Relaxed point defects in Zr2AlB6 (P6/mmm)

Each is one defect in a periodic cell, named by the atoms that it adds and removes. Nearby atoms may have rearranged, and its site needn't be the most stable one. Unless it was free, the lattice is the bulk crystal's, which may come from another functional.

Cu in place of one Zr atom (Al9B54CuZr17), relaxed in r2SCAN:
81
Lattice="-9.3038 0 0 4.6519 -8.0573 0 0 0 10.489" pbc="T T T"
Al -3.104 -5.376 0.005
Al 0 -5.372 -0.001
Al 3.104 -5.376 0.005
Al -4.652 -2.686 -0.001
Al -1.548 -2.681 0.005
Al 1.548 -2.681 0.005
Al -6.208 0 0.005
Al -3.096 0 0.005
Al 0 0 0.038
B -3.105 -7.164 1.591
B 0 -7.164 1.601
B 3.105 -7.164 1.591
B -4.652 -6.271 1.591
B -1.558 -6.271 1.592
B 1.558 -6.271 1.592
B -4.652 -4.485 1.592
B -1.552 -4.475 1.601
B 1.552 -4.475 1.601
B -6.204 -3.582 1.601
B -3.1 -3.582 1.601
B 0 -3.572 1.592
B -6.21 -1.786 1.592
B -3.094 -1.786 1.592
B 0 -1.786 1.591
B -7.757 -0.893 1.591
B -4.652 -0.894 1.601
B -1.547 -0.893 1.591
Zr -3.12 -5.404 3.474
Zr 0 -5.372 3.472
Zr 3.12 -5.404 3.474
Zr -4.652 -2.686 3.472
Zr -1.532 -2.653 3.474
Zr 1.532 -2.653 3.474
Zr -6.24 0 3.474
Zr -3.063 0 3.474
Cu 0 0 3.884
B 0 -7.166 5.226
B -1.552 -6.268 5.236
B 1.552 -6.268 5.236
B -4.652 -4.478 5.236
B -1.554 -4.474 5.226
B 1.554 -4.474 5.226
B -6.206 -3.583 5.226
B -3.098 -3.583 5.226
B 0 -3.579 5.236
B -6.204 -1.79 5.236
B -3.1 -1.79 5.236
B -4.652 -0.891 5.226
B -3.105 -7.164 5.255
B 3.105 -7.164 5.255
B -4.652 -6.271 5.255
B 0 -1.786 5.255
B -7.757 -0.893 5.255
B -1.547 -0.893 5.255
Zr -3.104 -5.377 6.997
Zr 0 -5.372 6.998
Zr 3.104 -5.377 6.997
Zr -4.652 -2.686 6.998
Zr -1.548 -2.681 6.997
Zr 1.548 -2.681 6.997
Zr -6.208 0 6.997
Zr -3.095 0 6.997
Zr 0 0 7.044
B -3.099 -7.161 8.886
B 0 -7.161 8.883
B 3.099 -7.161 8.886
B -4.652 -6.264 8.886
B -1.549 -6.266 8.87
B 1.549 -6.266 8.87
B -4.652 -4.475 8.87
B -1.55 -4.477 8.883
B 1.55 -4.477 8.883
B -6.201 -3.58 8.883
B -3.102 -3.58 8.883
B 0 -3.583 8.87
B -6.201 -1.791 8.87
B -3.103 -1.791 8.87
B 0 -1.793 8.886
B -7.751 -0.897 8.886
B -4.652 -0.897 8.883
B -1.553 -0.897 8.886

Cu in place of one Al atom (Al8B54CuZr18), relaxed in r2SCAN:
81
Lattice="-9.3038 0 0 4.6519 -8.0573 0 0 0 10.489" pbc="T T T"
Al -1.55 -8.056 0.001
Al -3.099 -5.372 0.001
Al 0.002 -5.37 0.001
Al 3.118 -5.401 0.001
Al -4.652 -2.686 0.001
Al 1.534 -2.656 0.001
Al -1.521 -2.632 0.001
Al -3.04 -0.001 0.001
B -3.083 -7.152 1.638
B 0.004 -7.161 1.606
B 3.09 -7.16 1.624
B -4.656 -6.254 1.628
B -1.549 -6.266 1.61
B 1.552 -6.267 1.614
B -4.653 -4.478 1.609
B -1.548 -4.473 1.606
B 1.548 -4.478 1.606
B -6.203 -3.581 1.605
B -3.102 -3.578 1.606
B 0 -3.58 1.614
B -6.204 -1.79 1.609
B -3.102 -1.791 1.617
B -0.004 -1.802 1.624
B -7.744 -0.906 1.628
B -4.649 -0.897 1.606
B -1.562 -0.902 1.624
Zr -3.105 -5.374 3.483
Zr -0.005 -5.375 3.486
Zr 3.098 -5.374 3.485
Zr -4.658 -2.689 3.486
Zr -1.554 -2.687 3.486
Zr 1.546 -2.688 3.485
Zr -6.206 -0.002 3.483
Zr -3.103 -0.002 3.486
Zr -0.004 -0.002 3.459
B -3.107 -7.166 5.246
B -0.004 -7.164 5.246
B 3.101 -7.166 5.246
B -4.655 -6.272 5.246
B -1.555 -6.27 5.246
B 1.548 -6.269 5.246
B -4.655 -4.479 5.246
B -1.554 -4.479 5.246
B 1.547 -4.478 5.246
B -6.206 -3.583 5.246
B -3.105 -3.583 5.246
B -0.004 -3.582 5.246
B -6.207 -1.792 5.246
B -3.104 -1.792 5.246
B -0.003 -1.789 5.246
B -7.759 -0.895 5.246
B -4.655 -0.898 5.246
B -1.551 -0.895 5.246
Zr -3.105 -5.373 7.009
Zr -0.005 -5.374 7.005
Zr 3.098 -5.374 7.006
Zr -4.657 -2.689 7.006
Zr -1.553 -2.686 7.005
Zr 1.547 -2.687 7.006
Zr -6.206 -0.002 7.009
Zr -3.103 -0.002 7.005
Zr -0.004 -0.002 7.031
B -3.083 -7.151 8.853
B 0.005 -7.161 8.885
B 3.09 -7.16 8.867
B -4.656 -6.254 8.863
B -1.548 -6.265 8.882
B 1.552 -6.267 8.878
B -4.652 -4.478 8.882
B -1.547 -4.472 8.885
B 1.549 -4.477 8.886
B -6.202 -3.581 8.886
B -3.101 -3.577 8.885
B 0 -3.579 8.878
B -6.204 -1.79 8.882
B -3.102 -1.791 8.875
B -0.004 -1.801 8.867
B -7.744 -0.905 8.863
B -4.648 -0.897 8.885
B -1.562 -0.902 8.867
Cu -4.381 -7.905 10.488

Cu in place of one B atom (Al9B53CuZr18), relaxed in r2SCAN:
81
Lattice="-9.3038 0 0 4.6519 -8.0573 0 0 0 10.489" pbc="T T T"
Al 0.003 -5.376 0.024
Al -7.745 -2.681 0.023
Al -4.649 -2.671 0.025
Al -1.553 -2.681 0.024
Al -6.188 -0.005 0.025
Al -3.109 -0.005 0.024
Cu -4.649 -6.265 1.44
B -2.96 -7.24 1.609
B 0.004 -7.151 1.632
B 2.967 -7.24 1.609
B -1.509 -6.285 1.622
B 1.516 -6.285 1.622
B -1.539 -4.47 1.612
B 1.546 -4.47 1.612
B -4.649 -4.316 1.609
B 0.003 -3.579 1.625
B -6.202 -3.536 1.622
B -3.096 -3.537 1.622
B -6.207 -1.793 1.631
B -3.089 -1.793 1.631
B 0.004 -1.798 1.612
B -7.714 -0.917 1.622
B -4.648 -0.893 1.613
B -1.583 -0.917 1.622
Zr -3.084 -5.362 3.464
Zr 0.003 -5.369 3.493
Zr 3.091 -5.362 3.463
Zr -7.751 -2.684 3.493
Zr -4.649 -2.679 3.49
Zr -1.547 -2.684 3.493
Zr -6.195 -0.001 3.49
Zr -3.102 0 3.49
Zr 0.003 -0.014 3.463
B -3.099 -7.16 5.234
B 3.105 -7.16 5.234
B -4.649 -6.265 5.221
B -1.548 -6.266 5.244
B 1.555 -6.266 5.244
B -4.649 -4.476 5.234
B -1.549 -4.475 5.245
B 1.555 -4.475 5.245
B -6.198 -3.58 5.245
B -3.1 -3.579 5.244
B 0.003 -1.787 5.245
B -7.75 -0.892 5.245
B -4.649 -0.894 5.245
B -1.548 -0.892 5.245
B 0.003 -7.16 5.253
B 0.003 -3.579 5.257
B -6.2 -1.789 5.253
B -3.098 -1.789 5.253
Zr -4.649 -8.052 6.997
Zr -1.55 -8.055 7.007
Zr 1.555 -8.055 7.007
Zr -6.197 -5.371 6.997
Zr -3.101 -5.371 6.997
Zr 0.003 -5.371 7.012
Zr -7.749 -2.684 7.012
Zr -4.649 -2.686 7.007
Zr -1.549 -2.683 7.012
B -3.099 -7.16 8.849
B 3.104 -7.16 8.849
B -4.649 -6.265 8.844
B -4.649 -4.475 8.849
B 0.003 -7.161 8.902
B -1.55 -6.27 8.885
B 1.556 -6.27 8.885
B -1.545 -4.473 8.876
B 1.55 -4.473 8.877
B -6.194 -3.579 8.885
B -3.104 -3.579 8.885
B 0.003 -3.579 8.903
B -6.2 -1.789 8.901
B -3.099 -1.789 8.902
B 0.003 -1.792 8.877
B -7.747 -0.889 8.885
B -4.649 -0.894 8.885
B -1.551 -0.889 8.885
Al -3.033 -5.332 10.481
Al 3.04 -5.333 10.481
Al 0.003 -0.072 10.481
